Relaxed crystal structures

ScP5 (P21/m), relaxed in optB86b-vdW:
{"group": "P2_1/m", "cell": {"a": 4.777, "b": 9.158, "c": 5.18, "beta": 103.44}, "sites": [["Sc", "2e", -0.0002, 0.25, 0.3479], ["P", "2e", 0.2548, 0.25, 0.8864], ["P", "4f", 0.273, 0.5285, 0.4056], ["P", "4f", 0.3787, 0.5955, 0.0355]]}

K2AsP2 (Fmmm), relaxed in optB86b-vdW:
{"group": "Fmmm", "cell": {"a": 8.674, "b": 9.451, "c": 14.099}, "sites": [["K", "8f", 0.25, 0.25, 0.25], ["K", "8h", 0, 0.2324, 0], ["As", "8i", 0, 0, 0.3386], ["P", "16n", 0.2276, 0, 0.4231]]}

LiCaP (Pnma), relaxed in optB86b-vdW:
{"group": "Pnma", "cell": {"a": 7.016, "b": 4.171, "c": 7.658}, "sites": [["Li", "4c", 0.1478, 0.25, 0.0683], ["Ca", "4c", 0.0149, 0.25, 0.6966], ["P", "4c", 0.2687, 0.25, 0.3969]]}

CdGeP2 (I-42d), relaxed in optB86b-vdW:
{"group": "I-42d", "cell": {"a": 5.765, "c": 10.88}, "sites": [["Cd", "4a", 0, 0, 0], ["Ge", "4b", 0, 0, 0.5], ["P", "8d", 0.2808, 0.25, 0.125]]}

MgGeP2 (I-42d), relaxed in optB86b-vdW:
{"group": "I-42d", "cell": {"a": 5.779, "c": 10.653}, "sites": [["Mg", "4a", 0, 0, 0], ["Ge", "4b", 0, 0, 0.5], ["P", "8d", 0.2779, 0.25, 0.125]]}

K2AsP2 (Fddd), relaxed in optB86b-vdW:
{"group": "Fddd", "origin": 1, "cell": {"a": 8.495, "b": 19.088, "c": 14.273}, "sites": [["K", "16f", 0, 0.1297, 0], ["K", "16f", 0, 0.6202, 0], ["As", "16g", 0, 0, 0.1595], ["P", "32h", 0.2326, -0.0019, 0.0761]]}
